Relaxed structures: Fm-3m NbN(100) on P63mc GaN(10-10)

5 cells of NbN(100) on 3 of GaN(10-10), with [011] along [1-210]; the film is strained by +2.2% and −0.1% in the plane and −0.1% along its normal. The learned potential PET-MAD placed the film on the substrate, for up to three pairs of terminations. DFT then relaxed up to 6 Å on each side of the interface, with the rest of the substrate held and the rest of the film rigid, and the same atoms of each slab alone.

The strained slab of Fm-3m NbN(100) alone (30 N and 30 Nb atoms), relaxed in r2SCAN+rVV10:
60
Lattice="3.1824 0 0 0 15.5482 0 0 0 25.6" pbc="T T F"
N 0.163 1.005 7.135
N 0.162 4.112 7.134
N 0.162 7.223 7.137
N 0.164 10.332 7.135
N 0.163 13.441 7.138
Nb 1.772 2.561 7.47
Nb 1.768 5.668 7.471
Nb 1.772 8.779 7.471
Nb 1.772 11.888 7.471
Nb 1.77 15 7.472
Nb 0.001 0.988 9.427
Nb 0.002 4.105 9.427
Nb 0.001 7.21 9.428
Nb 0 10.322 9.427
Nb 0 13.432 9.429
N 1.594 2.546 9.575
N 1.594 5.657 9.579
N 1.593 8.766 9.577
N 1.592 11.877 9.578
N 1.593 14.984 9.579
N 0.159 1.002 11.636
N 0.159 4.111 11.637
N 0.158 7.222 11.638
N 0.159 10.331 11.636
N 0.158 13.441 11.638
Nb 1.785 2.556 11.827
Nb 1.785 5.666 11.827
Nb 1.784 8.779 11.827
Nb 1.785 11.884 11.827
Nb 1.785 14.998 11.827
Nb 2.942 0.992 13.894
N 1.351 2.546 13.894
Nb 2.942 4.101 13.894
N 1.351 5.656 13.894
Nb 2.942 7.211 13.894
N 1.351 8.766 13.894
Nb 2.942 10.32 13.894
N 1.351 11.875 13.894
Nb 2.942 13.43 13.894
N 1.351 14.985 13.894
N 2.947 0.996 16.052
N 2.947 4.105 16.052
N 2.947 7.215 16.052
N 2.947 10.325 16.052
N 2.947 13.434 16.052
Nb 1.355 2.549 16.225
Nb 1.355 5.659 16.225
Nb 1.355 8.768 16.225
Nb 1.355 11.878 16.225
Nb 1.355 14.987 16.225
Nb 2.946 0.994 18.148
Nb 2.946 4.103 18.148
Nb 2.946 7.213 18.148
Nb 2.946 10.323 18.148
Nb 2.946 13.432 18.148
N 1.358 2.55 18.417
N 1.358 5.66 18.417
N 1.358 8.77 18.417
N 1.358 11.879 18.417
N 1.358 14.989 18.417
